Relaxed surfaces of Li3Sr3La5O12 (Pm)

Miller indices refer to the conventional cell with roughly a = 6.9 Å, b = 10.8 Å, c = 13.5 Å, beta = 90.0°. A slab's termination, or an adsorbate's site, needn't be the most stable one. Unless it was free, the lattice is the bulk crystal's, which may come from another functional.

A (001) slab (15 La, 9 Li, 36 O and 9 Sr atoms), relaxed in r2SCAN with the first 24 atoms held:
69
Lattice="6.8294 0 0 0 10.7382 0 0 0 28.0851" pbc="T T F"
La 2.51 1.773 12.176
La 2.681 5.369 12.246
La 2.51 8.966 12.176
O 6.771 1.785 12.522
O 0.125 5.369 12.492
O 6.771 8.953 12.522
O 4.114 3.42 13.044
O 4.114 7.319 13.044
O 4.197 0 13.063
Li 5.088 1.728 13.443
Li 5.088 9.011 13.443
O 2.163 1.757 14.583
Sr 0.133 3.655 14.574
Sr 0.133 7.084 14.574
O 2.163 8.981 14.583
Sr 0.235 0 14.654
O 2.142 5.369 14.721
O 5.392 1.789 15.343
O 5.392 8.949 15.343
La 3.506 0 15.533
La 3.578 3.518 15.462
O 5.336 5.369 15.501
La 3.578 7.22 15.462
Li 1.643 5.369 16.649
Sr 4.793 1.793 7.926
Sr 4.793 8.945 7.926
O 3.097 0 7.963
O 3.106 3.585 8.01
Sr 4.804 5.369 7.96
O 3.106 7.153 8.01
O 6.417 0 8.575
Sr 1.451 1.789 8.603
Sr 1.451 8.949 8.603
O 6.425 3.582 8.662
Sr 1.475 5.369 8.689
O 6.425 7.156 8.662
Li 3.393 0 9.818
Li 3.428 3.543 9.862
Li 3.428 7.196 9.862
O 4.343 1.761 10.358
O 4.368 5.369 10.415
O 4.343 8.977 10.358
O 1.702 0 10.701
O 1.771 3.579 10.779
O 1.771 7.159 10.779
La 6.019 0 11.032
La 6.071 3.605 11.121
La 6.071 7.133 11.121
O 0.794 0 17.14
O 0.818 3.726 17.114
O 0.818 7.012 17.114
O 3.457 1.813 17.432
O 3.457 8.925 17.432
O 3.325 5.369 17.492
La 6.081 1.803 17.866
La 6.081 8.935 17.866
La 5.901 5.369 17.951
La 2.573 0 18.79
La 2.567 3.551 18.892
La 2.567 7.188 18.892
O 5.203 0 19.119
O 5.131 3.563 19.24
O 5.131 7.176 19.24
O 1.064 1.782 19.673
O 1.064 8.956 19.673
O 1.027 5.369 19.77
Li 6.753 0 20.196
Li 6.724 3.646 20.263
Li 6.724 7.092 20.263

A (001) slab (15 La, 9 Li, 36 O and 9 Sr atoms), relaxed in r2SCAN with the first 24 atoms held:
69
Lattice="6.8294 0 0 0 10.7382 0 0 0 28.0981" pbc="T T F"
Li 5.088 1.728 11.496
Li 5.088 9.011 11.496
O 2.163 1.757 12.636
Sr 0.133 3.655 12.627
Sr 0.133 7.084 12.627
O 2.163 8.981 12.636
Sr 0.235 0 12.707
O 2.142 5.369 12.774
O 5.392 1.789 13.396
O 5.392 8.949 13.396
La 3.578 3.518 13.515
La 3.578 7.22 13.515
La 3.506 0 13.586
O 5.336 5.369 13.554
Li 1.643 5.369 14.702
O 0.76 3.73 15.125
O 0.76 7.008 15.125
O 0.731 0 15.173
O 3.511 1.799 15.545
O 3.511 8.939 15.545
O 3.337 5.369 15.58
La 6.151 1.804 15.85
La 5.941 5.369 15.943
La 6.151 8.934 15.85
Li 3.296 0 7.833
Li 3.333 3.516 7.892
Li 3.333 7.222 7.892
O 4.419 1.776 8.388
O 4.419 8.962 8.388
O 4.451 5.369 8.482
O 1.658 0 8.806
O 1.736 3.588 8.914
O 1.736 7.15 8.914
La 5.98 0 9.156
La 6.002 3.609 9.287
La 6.002 7.129 9.287
La 2.48 1.771 10.173
La 2.622 5.369 10.236
La 2.48 8.967 10.173
O 6.758 1.776 10.604
O 0.061 5.369 10.603
O 6.758 8.962 10.604
O 4.258 0 11.046
O 4.181 3.414 11.039
O 4.181 7.324 11.039
La 2.687 0 16.978
La 2.637 3.557 17.048
La 2.637 7.181 17.048
O 5.233 0 17.283
O 5.176 3.571 17.366
O 5.176 7.167 17.366
O 0.992 1.811 17.725
O 0.992 8.927 17.725
O 0.97 5.369 17.783
Li 0.045 0 18.224
Li 0.018 3.612 18.273
Li 0.018 7.127 18.273
O 3.039 0 19.413
Sr 4.913 1.79 19.422
Sr 4.913 8.948 19.422
O 3.032 3.575 19.493
Sr 4.89 5.369 19.515
O 3.032 7.163 19.493
O 6.553 0 20.076
O 6.544 3.573 20.124
O 6.544 7.165 20.124
Sr 1.413 1.786 20.167
Sr 1.406 5.369 20.195
Sr 1.413 8.952 20.167

A (110) slab (30 La, 18 Li, 72 O and 18 Sr atoms), relaxed in r2SCAN with the first 55 atoms held:
138
Lattice="12.726 0 0 -0.0153 13.4753 0 0 0 28.2343" pbc="T T F"
La 10.109 8.735 11.843
Sr 7.957 1.093 12.023
La 5.843 4.303 12.004
La 12.153 5.519 12.086
O 9.739 6.317 12.247
Li 7.788 6.717 12.16
O 1.417 4.07 12.297
O 5.606 1.91 12.381
O 7.677 8.617 12.447
O 3.345 12.973 12.533
O 11.8 10.801 12.63
Li 5.386 0.004 12.73
Sr 5.27 7.929 12.899
Sr 3.108 1.97 12.978
La 0.992 12.247 12.992
La 7.283 11.072 13.091
O 9.289 12.586 13.229
O 0.753 1.193 13.345
O 5.004 10.396 13.313
O 11.258 3.674 13.497
O 6.934 5.798 13.613
O 2.753 7.859 13.583
Li 0.568 3.095 13.71
La 0.508 8.738 13.83
Sr 10.983 1.161 13.933
La 2.553 5.453 13.872
La 8.854 4.401 13.988
O 4.471 3.995 14.161
O 8.624 1.994 14.301
O 0.303 6.321 14.34
O 10.728 8.778 14.321
O 6.409 12.977 14.482
Li 8.447 0.068 14.652
O 1.994 10.77 14.693
Sr 8.408 7.852 14.775
La 10.403 11.168 14.826
Sr 6.125 1.973 14.896
La 3.962 12.176 14.947
O 12.32 12.589 15.157
O 3.774 1.124 15.264
O 8.136 10.351 15.339
O 1.598 3.612 15.408
O 5.718 7.863 15.469
Li 3.568 3.047 15.583
O 9.86 5.771 15.691
La 3.514 8.812 15.657
La 5.545 5.456 15.774
Sr 1.269 1.1 15.863
La 11.83 4.404 15.881
O 7.455 4.077 16.137
Li 1.208 6.724 16.069
O 11.648 1.997 16.224
O 3.143 6.344 16.245
O 0.992 8.623 16.289
O 9.422 13.049 16.365
O 6.381 7.597 7.898
La 6.078 5.339 8.247
La 4.25 8.602 8.226
O 8.108 4.089 8.465
O 1.942 9.074 8.657
O 3.97 6.305 8.753
O 5.949 10.394 8.879
Sr 9.613 2.226 9.113
Sr 12.262 7.977 9.12
La 1.245 11.285 9.178
La 7.223 12.181 9.341
O 7.507 1.05 9.403
Li 7.057 2.925 9.539
O 3.244 12.48 9.498
O 5.271 3.631 9.687
O 9.682 7.741 9.689
La 7.343 8.615 9.742
O 11.854 10.387 9.703
Sr 4.772 1.209 10.052
La 2.641 4.529 10.119
La 9.214 5.398 10.081
O 0.886 6.016 10.092
O 11.054 3.938 10.329
O 2.534 2.094 10.404
Li 4.865 6.695 10.393
Li 2.238 0.188 10.524
O 6.82 6.259 10.454
O 4.66 8.568 10.522
O 8.67 10.879 10.572
O 0.335 13.024 10.648
Sr 2.282 7.901 10.97
La 10.736 12.179 11.046
O 10.412 1.116 11.143
Sr 0.123 2.013 11.063
La 4.135 11.07 11.216
Li 12.708 9.92 11.278
O 1.785 10.41 11.319
O 6.183 12.537 11.291
O 8.28 3.563 11.52
O 12.409 8.054 11.623
Li 10.211 3.049 11.746
O 3.902 5.763 11.699
Li 11.44 0.085 16.486
O 4.999 10.764 16.524
Sr 11.247 7.856 16.638
Sr 9.048 1.977 16.857
La 6.919 12.246 16.897
La 0.645 11.086 16.972
O 10.95 10.365 17.069
O 2.551 12.58 17.059
O 6.727 1.25 17.164
Li 9.089 9.793 17.153
O 4.568 3.654 17.301
O 8.687 7.889 17.262
O 0.243 5.844 17.389
Li 6.51 3.081 17.466
La 6.438 8.755 17.567
La 2.164 4.393 17.746
La 8.571 5.447 17.764
Sr 4.05 1.145 17.952
O 6.176 6.276 18.019
O 10.283 3.87 18.103
Li 4.293 6.752 18.101
O 4.134 8.588 18.064
O 12.231 13.085 18.144
O 1.574 2.159 18.167
O 8.159 10.879 18.328
La 10.074 12.208 18.561
Sr 11.903 1.991 18.681
Sr 1.865 7.896 18.655
Li 1.456 0.082 18.759
O 1.612 10.203 18.823
O 5.611 12.705 18.775
La 3.669 11.387 18.884
O 7.451 3.609 19.109
O 9.481 1.009 19.193
O 3.286 5.692 19.299
Li 9.183 2.968 19.395
Sr 6.932 1.062 19.639
La 5.252 4.42 19.593
O 2.874 13.224 19.874
O 4.853 2.288 20.136
Li 3.607 1.095 20.755

A (100) slab (30 La, 18 Li, 72 O and 18 Sr atoms), relaxed in r2SCAN with the first 50 atoms held:
138
Lattice="10.7382 0 0 0 13.4753 0 0 0 29.1249" pbc="T T F"
O 0 12.49 12.127
O 3.573 12.575 12.074
O 7.165 12.575 12.074
O 5.369 8.766 12.226
O 1.789 8.608 12.282
O 8.949 8.608 12.282
La 5.369 11.157 12.825
La 0 4.297 12.895
La 3.606 4.391 12.953
La 7.133 4.391 12.953
La 1.804 11.064 13.036
La 8.934 11.064 13.036
O 0 1.904 13.342
O 3.577 1.984 13.342
O 7.161 1.984 13.342
Li 3.614 0.058 13.734
Li 7.124 0.058 13.734
O 1.785 5.79 13.667
O 8.953 5.79 13.667
Li 0 13.473 13.756
O 5.369 5.76 13.85
Sr 3.655 7.842 13.854
Sr 7.084 7.842 13.854
Sr 0 7.923 13.956
O 0 10.39 14.447
O 3.73 10.342 14.475
O 7.008 10.342 14.475
O 5.369 13.038 14.649
O 1.816 12.97 14.677
O 8.922 12.97 14.677
Sr 1.787 1.966 15.186
Sr 5.369 2.021 15.2
Sr 8.951 1.966 15.186
Li 5.369 9.921 15.36
O 0 3.99 15.452
O 3.578 4.068 15.518
O 7.16 4.068 15.518
O 1.757 7.856 15.884
O 8.981 7.856 15.884
O 5.369 7.993 15.863
La 1.773 5.45 16.236
La 8.966 5.45 16.236
La 3.556 12.246 16.327
La 7.182 12.246 16.327
La 5.369 5.52 16.407
La 0 12.172 16.383
O 0 1.119 16.758
O 3.579 1.192 16.76
O 7.16 1.192 16.76
O 5.369 10.802 17.052
Li 5.369 9.395 8.242
O 5.369 13.169 8.195
O 1.775 13.066 8.254
O 8.963 13.066 8.254
Sr 1.778 1.945 8.393
Sr 8.96 1.945 8.393
Sr 5.369 2.063 8.396
O 0 3.922 8.632
O 3.609 4.034 8.71
O 7.129 4.034 8.71
O 5.369 7.774 9.058
O 1.778 7.705 9.188
O 8.96 7.705 9.188
La 1.783 5.399 9.429
La 8.955 5.399 9.429
La 3.576 12.377 9.403
La 7.163 12.377 9.403
La 0 12.303 9.524
La 5.369 5.495 9.663
O 5.369 10.533 9.704
O 3.575 1.322 9.949
O 7.164 1.322 9.949
O 0 1.256 9.969
Li 0 3.089 10.334
La 0 8.713 10.3
O 1.83 10.649 10.267
O 8.908 10.649 10.267
Li 3.536 3.138 10.365
Li 7.202 3.138 10.365
La 3.506 8.664 10.403
La 7.232 8.664 10.403
O 0 6.23 11.13
O 3.429 6.209 11.085
O 7.309 6.209 11.085
O 1.761 3.612 11.247
O 8.978 3.612 11.247
O 5.369 3.665 11.317
Sr 5.369 1.181 11.75
Sr 1.795 1.113 11.764
Sr 8.943 1.113 11.764
Li 1.725 6.701 11.978
Li 9.013 6.701 11.978
Li 0 3.057 17.124
Li 3.545 3.093 17.144
Li 7.193 3.093 17.144
La 0 8.759 17.234
La 3.529 8.715 17.28
La 7.209 8.715 17.28
O 1.803 10.946 17.364
O 8.935 10.946 17.364
O 0 6.34 17.894
O 3.427 6.34 17.85
O 7.311 6.34 17.85
O 1.752 3.638 18.026
O 8.986 3.638 18.026
O 5.369 3.684 18.051
Sr 1.785 1.197 18.716
Sr 5.369 1.221 18.702
Sr 8.953 1.197 18.716
Li 1.719 6.699 18.759
Li 9.019 6.699 18.759
O 1.743 8.565 19.028
O 8.995 8.565 19.028
O 5.369 8.659 18.962
O 3.6 12.756 19.535
O 7.138 12.756 19.535
O 0 12.752 19.564
La 0 4.353 19.721
La 3.599 4.407 19.741
La 7.139 4.407 19.741
La 1.791 10.98 19.912
La 5.369 10.96 19.851
La 8.947 10.98 19.912
O 0 2.168 20.215
O 3.578 2.2 20.176
O 7.16 2.2 20.176
O 1.78 5.875 20.473
O 8.959 5.875 20.473
Sr 3.672 7.696 20.544
Sr 7.066 7.696 20.544
O 5.369 5.758 20.64
Sr 0 7.779 20.737
Li 3.596 0.56 20.845
Li 7.142 0.56 20.845
Li 0 0.535 20.881
O 3.599 10.037 20.966
O 7.139 10.037 20.966
O 0 10.106 21.049
